Relaxed point defects in AlGaN2 (Pna21)

Each is one defect in a periodic cell, named by the atoms that it adds and removes. Nearby atoms may have rearranged, and its site needn't be the most stable one. Unless it was free, the lattice is the bulk crystal's, which may come from another functional.

One Ga vacancy (Al32Ga31N64, net moment 3 μB), relaxed in r2SCAN:
127
Lattice="0 6.2826 -10.1835 0 0 -20.367 -10.889 -12.5651 10.1835" pbc="T T T"
Al -0.449 5.493 -28.006
N -0.427 5.53 -26.115
Al -2.277 2.356 -25.463
N -2.299 2.392 -23.575
Al -5.897 -0.787 -22.911
Ga -3.183 0.788 -22.912
Ga -0.457 2.366 -22.92
Al -0.448 5.489 -22.936
N -0.517 5.683 -21.074
N -5.871 -0.748 -21.018
N -3.212 0.818 -20.952
N -0.572 2.16 -21.014
Ga -4.987 -2.358 -20.368
Ga -2.259 -0.782 -20.37
Al -2.302 2.366 -20.353
Al -7.72 -3.952 -20.348
N -7.732 -3.903 -18.467
N -2.307 2.391 -18.47
N -4.964 -2.321 -18.408
N -2.241 -0.819 -18.409
Ga -8.625 -5.502 -17.813
Ga -5.899 -3.927 -17.817
Al -3.17 -2.356 -17.828
Al -5.887 -0.785 -17.82
Ga -3.186 0.782 -17.819
Ga -0.468 2.347 -17.844
Al -0.46 5.513 -17.836
N -8.646 -5.462 -15.861
N -5.923 -3.963 -15.859
N -3.15 -2.391 -15.936
N -5.868 -0.751 -15.928
N -3.205 0.82 -15.862
N -0.486 2.315 -15.866
N -0.432 5.539 -15.931
Ga -10.429 -8.641 -15.283
Ga -7.704 -7.066 -15.278
Al -4.997 -5.498 -15.273
Al -7.717 -3.929 -15.275
Ga -4.983 -2.358 -15.275
Ga -2.265 -0.785 -15.281
Al -2.275 2.354 -15.276
N -5.02 -5.533 -13.381
N -7.741 -3.893 -13.383
N -2.296 2.388 -13.381
N -10.412 -8.606 -13.319
N -7.689 -7.1 -13.324
N -4.965 -2.322 -13.316
N -2.247 -0.824 -13.327
Al -8.625 -8.636 -12.748
Ga -8.63 -5.499 -12.732
Ga -5.906 -3.926 -12.73
Al -3.171 -2.356 -12.734
Al -5.892 -0.786 -12.731
Ga -3.182 0.78 -12.728
Ga -0.458 2.355 -12.734
Al -0.445 5.498 -12.735
N -8.425 -8.668 -10.886
N -8.641 -5.454 -10.77
N -5.925 -3.96 -10.769
N -3.159 -2.39 -10.84
N -5.87 -0.753 -10.837
N -3.208 0.818 -10.769
N -0.477 2.325 -10.771
N -0.422 5.525 -10.839
Al -10.415 -11.796 -10.169
Ga -7.715 -7.048 -10.166
Al -5.002 -5.496 -10.182
Al -7.715 -3.923 -10.185
Ga -4.989 -2.357 -10.181
Ga -2.274 -0.801 -10.167
Al -2.273 2.351 -10.188
N -10.457 -11.823 -8.287
N -5.019 -5.53 -8.29
N -7.74 -3.892 -8.291
N -2.296 2.389 -8.294
N -7.679 -7.096 -8.218
N -4.964 -2.321 -8.221
N -2.252 -0.819 -8.219
N -10.407 -8.607 -8.056
Al -8.591 -8.64 -7.65
Ga -8.625 -5.498 -7.629
Ga -5.905 -3.925 -7.635
Al -3.173 -2.355 -7.628
Al -5.892 -0.787 -7.636
Ga -3.187 0.786 -7.635
Ga -0.463 2.362 -7.636
N -8.582 -8.672 -5.745
N -8.646 -5.462 -5.676
N -5.925 -3.961 -5.677
N -3.151 -2.39 -5.739
N -5.87 -0.752 -5.745
N -3.205 0.82 -5.677
N -0.482 2.322 -5.679
Al -10.442 -11.778 -5.1
Ga -10.428 -8.64 -5.111
Ga -7.703 -7.066 -5.09
Al -4.997 -5.496 -5.09
Al -7.718 -3.928 -5.095
Ga -4.985 -2.358 -5.086
Ga -2.263 -0.783 -5.088
N -10.46 -11.815 -3.21
N -5.019 -5.531 -3.198
N -7.743 -3.894 -3.206
N -10.409 -8.604 -3.141
N -7.685 -7.103 -3.131
N -4.967 -2.322 -3.127
N -2.242 -0.819 -3.128
Al -8.617 -8.638 -2.553
Ga -8.629 -5.498 -2.548
Ga -5.911 -3.926 -2.542
Al -3.17 -2.356 -2.545
N -8.591 -8.673 -0.657
N -3.149 -2.391 -0.652
N -8.64 -5.473 -0.586
N -5.924 -3.967 -0.583
Al -10.417 -11.765 0.019
Ga -10.423 -8.641 0.001
Ga -7.701 -7.074 0.001
Al -4.997 -5.501 0.001
N -10.458 -11.805 1.899
N -5.019 -5.534 1.893
N -10.406 -8.604 1.96
N -7.684 -7.105 1.961
Al -8.613 -8.639 2.545
N -8.593 -8.673 4.437
Al -10.44 -11.778 5.087
N -10.459 -11.814 6.976
